Relaxed structures from a DFT study of these cases:
- Sn in place of one Mo atom in the top plane of the Mo(110) surface
- Sn in place of one Mo atom 2.1 Å below the Mo(110) surface
- Sn in place of one Mo atom 4.4 Å below the Mo(110) surface

They can include metastable forms, forms that only their symmetry keeps from distorting, and reference structures, such as a clean host or a free molecule. Many lattices were held, and may come from another functional. Learned potentials proposed many of the starting structures, and made any amorphous part.

A slab (47 Mo and 1 Sn atoms), relaxed in rev-vdW-DF2 with the first 16 atoms held:
48
Lattice="7.7127 0 0 -2.5709 7.2716 0 0 0 24.6" pbc="T T F"
Mo 0 0 5.5
Mo 2.571 0.909 5.5
Mo 5.142 1.818 5.5
Mo 0 2.727 5.5
Mo 2.571 3.636 5.5
Mo 5.142 4.545 5.5
Mo 0 5.454 5.5
Mo 2.571 6.363 5.5
Mo 3.856 0 7.727
Mo 6.427 0.909 7.727
Mo 1.286 1.818 7.727
Mo 3.856 2.727 7.727
Mo -1.286 3.636 7.727
Mo 1.286 4.545 7.727
Mo 3.856 5.454 7.727
Mo -1.286 6.363 7.727
Mo 2.569 0.91 9.946
Mo 0.002 2.726 9.946
Mo 0 -0.001 9.959
Mo 5.142 1.818 9.966
Mo 2.571 3.636 9.959
Mo 5.139 4.547 9.957
Mo 0 5.454 9.966
Mo 2.574 6.36 9.958
Mo 6.43 0.91 12.181
Mo 1.286 1.818 12.193
Mo 3.854 2.725 12.181
Mo 6.422 3.64 12.19
Mo 1.285 4.542 12.181
Mo 3.857 5.453 12.186
Mo -1.285 6.365 12.181
Mo 1.291 7.267 12.189
Mo 2.569 0.91 14.405
Mo 5.142 1.818 14.424
Mo 0.002 2.725 14.405
Mo 2.582 3.651 14.433
Mo 5.149 4.54 14.414
Mo 0 5.454 14.424
Mo 2.564 6.367 14.414
Mo 5.131 7.256 14.433
Mo 6.471 1.002 16.531
Mo 3.814 2.633 16.53
Mo 1.211 4.473 16.53
Mo -1.212 6.434 16.531
Mo 1.285 1.817 16.582
Mo 6.397 3.657 16.583
Mo 1.317 7.249 16.583
Sn 3.856 5.453 17.111

A slab (47 Mo and 1 Sn atoms), relaxed in rev-vdW-DF2 with the first 16 atoms held:
48
Lattice="7.7127 0 0 -2.5709 7.2716 0 0 0 24.6" pbc="T T F"
Mo 0 0 5.5
Mo 2.571 0.909 5.5
Mo 5.142 1.818 5.5
Mo 0 2.727 5.5
Mo 2.571 3.636 5.5
Mo 5.142 4.545 5.5
Mo 0 5.454 5.5
Mo 2.571 6.363 5.5
Mo 3.856 0 7.727
Mo 6.427 0.909 7.727
Mo 1.286 1.818 7.727
Mo 3.856 2.727 7.727
Mo -1.286 3.636 7.727
Mo 1.286 4.545 7.727
Mo 3.856 5.454 7.727
Mo -1.286 6.363 7.727
Mo 2.571 0.909 9.947
Mo 5.145 1.821 9.954
Mo -0.003 2.729 9.958
Mo 2.572 3.64 9.954
Mo 5.142 4.545 9.978
Mo -0.001 5.45 9.954
Mo 2.574 6.361 9.958
Mo 5.138 7.269 9.954
Mo 1.255 1.84 12.139
Mo 1.316 7.25 12.139
Mo 6.427 0.909 12.187
Mo 3.859 2.731 12.204
Mo 6.421 3.64 12.18
Mo 1.286 4.545 12.187
Mo 3.862 5.45 12.18
Mo -1.288 6.359 12.204
Sn 2.571 0.909 14.438
Mo 5.142 4.545 14.444
Mo 5.205 1.863 14.454
Mo 0.011 2.719 14.457
Mo 2.592 3.71 14.454
Mo -0.021 5.379 14.455
Mo 2.56 6.371 14.457
Mo 5.079 7.227 14.454
Mo 3.872 2.749 16.535
Mo -1.301 6.341 16.535
Mo 6.427 0.909 16.594
Mo 1.285 4.545 16.594
Mo 1.184 1.889 16.653
Mo 6.399 3.656 16.674
Mo 3.885 5.434 16.674
Mo 1.387 7.2 16.653

A slab (47 Mo and 1 Sn atoms), relaxed in rev-vdW-DF2 with the first 16 atoms held:
48
Lattice="7.7127 0 0 -2.5709 7.2716 0 0 0 24.6" pbc="T T F"
Mo 0 0 5.5
Mo 2.571 0.909 5.5
Mo 5.142 1.818 5.5
Mo 0 2.727 5.5
Mo 2.571 3.636 5.5
Mo 5.142 4.545 5.5
Mo 0 5.454 5.5
Mo 2.571 6.363 5.5
Mo 3.856 0 7.727
Mo 6.427 0.909 7.727
Mo 1.286 1.818 7.727
Mo 3.856 2.727 7.727
Mo -1.286 3.636 7.727
Mo 1.286 4.545 7.727
Mo 3.856 5.454 7.727
Mo -1.286 6.363 7.727
Mo 2.533 0.936 9.909
Mo 2.609 6.336 9.909
Mo 0 0 9.967
Mo 5.14 1.815 9.979
Mo -0.009 2.733 9.952
Mo 2.571 3.636 9.967
Mo 5.151 4.539 9.952
Mo 0.002 5.457 9.979
Sn 3.856 0 12.188
Mo 6.489 0.948 12.204
Mo 1.294 1.812 12.212
Mo 3.872 2.799 12.204
Mo -1.286 3.636 12.205
Mo 1.27 4.474 12.204
Mo 3.847 5.46 12.212
Mo -1.348 6.324 12.204
Mo 5.139 1.814 14.449
Mo 0.003 5.458 14.449
Mo 0 0 14.472
Mo 2.542 0.93 14.514
Mo -0.007 2.732 14.471
Mo 2.571 3.636 14.472
Mo 5.148 4.541 14.472
Mo 2.6 6.343 14.514
Mo 3.855 0.001 16.626
Mo 6.42 0.901 16.596
Mo 1.29 1.815 16.606
Mo 3.849 2.719 16.596
Mo -1.286 3.637 16.558
Mo 1.291 4.555 16.597
Mo 3.85 5.459 16.606
Mo -1.28 6.373 16.597
